Relaxed structures: Cmc21 Bi2GeO5(110) on P4mm BaTiO3(110)

1 cell of Bi2GeO5(110) on 2 of BaTiO3(110), with [001] along [1-10]; the film is strained by +5.0% and −2.7% in the plane and +0.4% along its normal. The learned potential PET-MAD placed the film on the substrate, for up to three pairs of terminations. DFT then relaxed up to 6 Å on each side of the interface, with the rest of the substrate held and the rest of the film rigid, and the same atoms of each slab alone.

The interface (14 Ba, 16 Bi, 8 Ge, 82 O and 14 Ti atoms), relaxed in r2SCAN+rVV10:
134
Lattice="0 5.6231 0 -8.0758 0 0 0 0 53.76" pbc="T T F"
O -6.103 1.396 6.521
O -2.065 1.396 6.521
Ba -4.04 5.618 7.542
Ba -0.002 5.618 7.542
O -4.111 2.929 7.704
O -0.073 2.929 7.704
Ti -6.017 2.592 7.785
Ti -1.979 2.592 7.785
O -6.12 4.353 9.028
O -2.082 4.353 9.028
O -6.091 1.456 9.192
O -2.053 1.456 9.192
Ba -8.06 2.79 10.541
Ba -4.022 2.79 10.541
Ti -5.972 5.542 10.498
Ti -1.935 5.542 10.498
O -4.129 5.612 10.496
O -0.091 5.612 10.496
O -6.101 1.406 11.924
O -2.063 1.406 11.924
O -6.101 4.217 11.924
O -2.063 4.217 11.924
Ba -8.063 0 13.329
Ba -4.025 0 13.329
Ti -5.989 2.812 13.329
O -4.123 2.812 13.329
Ti -1.951 2.812 13.329
O -0.085 2.812 13.329
O -6.101 1.406 14.735
O -2.063 1.406 14.735
O -6.101 4.217 14.735
O -2.063 4.217 14.735
Ti -5.989 0 16.141
O -4.123 0 16.141
Ti -1.951 0 16.141
O -0.085 0 16.141
Ba -8.063 2.812 16.141
Ba -4.025 2.812 16.141
O -6.101 1.406 17.547
O -2.063 1.406 17.547
O -6.101 4.217 17.547
O -2.063 4.217 17.547
Ba -8.063 0 18.952
Ba -4.025 0 18.952
Ti -5.989 2.812 18.952
O -4.123 2.812 18.952
Ti -1.951 2.812 18.952
O -0.085 2.812 18.952
O -6.109 1.427 20.319
O -2.07 1.461 20.357
O -6.106 4.228 20.395
O -2.06 4.246 20.397
O -4.132 0.019 21.726
Ba -3.981 2.822 21.718
Ba -0.014 2.832 21.716
O -0.127 0.037 21.788
Ti -5.939 5.602 21.762
Ti -1.951 5.586 21.824
O -6.104 1.539 23.003
O -2.063 1.458 23.192
O -6.17 4.431 23.276
O -2.096 4.375 23.295
Ti -5.936 2.775 24.274
Ti -1.958 2.752 24.449
O -4.144 2.999 24.447
O -0.111 2.944 24.484
Ba -0.009 0.064 24.803
Ba -3.979 5.576 25.628
O -6.119 1.646 25.728
O -2.189 1.891 26.046
O -6.975 4.796 27.165
O -1.768 4.623 27.273
O -4.411 3.728 27.53
Bi -6.084 2.462 27.678
O -4.425 1.063 27.998
Bi -2.737 2.563 28.177
Ge -0.308 4.9 28.168
O -0.396 0.869 28.98
O -0.221 3.698 29.509
Bi -5.007 5.309 29.743
Ge -7.878 2.09 30.176
O -6.153 1.949 30.273
O -3.559 3.72 30.293
O -3.507 0.881 30.592
O -0.77 1.847 31.556
Bi -1.851 5.276 31.58
Bi -4.298 2.516 31.939
O -5.514 4.704 32.123
O -2.687 3.701 33.012
O -2.626 0.887 33.179
O -0.206 4.742 33.228
Ge -6.591 4.977 33.456
Bi -1.117 2.446 33.821
O -6.395 1.062 33.982
O -6.12 3.868 34.804
Bi -3.35 5.277 34.982
Ge -5.96 2.163 35.349
O -4.291 1.831 35.633
O -1.851 3.667 35.62
O -1.779 0.867 35.791
O -7.091 1.914 36.628
Bi -0.098 5.257 36.765
Bi -2.599 2.459 37.242
O -3.743 4.646 37.346
O -0.925 3.701 38.206
O -0.864 0.887 38.373
O -6.52 4.742 38.422
Ge -4.829 4.977 38.649
Bi -7.431 2.446 39.015
O -4.633 1.062 39.176
O -4.358 3.868 39.998
Bi -1.588 5.277 40.176
Ge -4.198 2.163 40.543
O -2.529 1.831 40.826
O -0.09 3.667 40.814
O -0.017 0.867 40.985
O -5.329 1.914 41.822
Bi -6.42 5.277 41.89
Bi -0.782 2.483 42.471
O -1.691 4.68 42.642
O -4.49 4.326 42.991
O -7.176 3.7 43.369
O -7.007 0.837 43.62
Ge -3.017 4.835 43.733
Bi -5.498 2.665 44.116
O -3.167 0.919 44.185
O -2.829 3.696 45.118
Bi -7.679 5.517 45.391
O -0.782 1.834 45.481
Ge -2.479 1.97 45.485
O -5.642 4.47 45.601
O -6.45 1.142 46.652
O -3.438 1.491 46.85
Bi -4.882 5.57 47.205

The strained slab of Cmc21 Bi2GeO5(110) alone (16 Bi, 8 Ge and 40 O atoms), relaxed in r2SCAN+rVV10:
64
Lattice="0 5.6231 0 -8.0758 0 0 0 0 33.6" pbc="T T F"
Bi -5.887 2.734 6.616
O -7.34 4.277 6.953
O -4.322 3.916 7.183
O -5.146 1.639 8.225
Ge -0.219 4.75 8.323
Bi -3.085 2.665 8.441
O -1.918 4.613 8.351
O -7.937 0.854 8.691
O -7.587 3.698 9.612
Bi -5.28 5.446 9.683
Ge -7.754 1.995 10.076
O -3.757 3.617 10.194
O -3.605 0.857 10.429
O -6.296 1.461 10.834
O -1.026 1.88 11.147
Bi -1.925 5.277 11.329
Bi -4.356 2.449 11.927
O -5.477 4.625 11.974
O -2.693 3.693 12.809
O -2.632 0.879 12.976
O -0.213 4.735 13.025
Ge -6.598 4.97 13.253
Bi -1.124 2.438 13.619
O -6.402 1.055 13.779
O -6.127 3.86 14.601
Bi -3.357 5.27 14.779
Ge -5.967 2.155 15.146
O -4.298 1.824 15.43
O -1.858 3.66 15.418
O -1.786 0.859 15.589
O -7.098 1.907 16.425
Bi -0.105 5.249 16.562
Bi -2.606 2.451 17.039
O -3.75 4.638 17.144
O -0.931 3.693 18.003
O -0.871 0.879 18.17
O -6.527 4.735 18.219
Ge -4.836 4.97 18.447
Bi -7.438 2.438 18.812
O -4.64 1.055 18.973
O -4.365 3.86 19.795
Bi -1.595 5.27 19.973
Ge -4.205 2.155 20.34
O -2.536 1.824 20.624
O -0.097 3.66 20.611
O -0.024 0.859 20.782
O -5.336 1.907 21.619
Bi -6.427 5.27 21.688
Bi -0.789 2.475 22.268
O -1.698 4.672 22.439
O -4.497 4.319 22.788
O -7.183 3.692 23.166
O -7.014 0.83 23.417
Ge -3.024 4.828 23.531
Bi -5.505 2.658 23.913
O -3.174 0.912 23.983
O -2.836 3.689 24.915
Bi -7.686 5.51 25.189
O -0.788 1.826 25.278
Ge -2.486 1.963 25.282
O -5.649 4.462 25.398
O -6.457 1.134 26.45
O -3.445 1.484 26.647
Bi -4.889 5.563 27.003
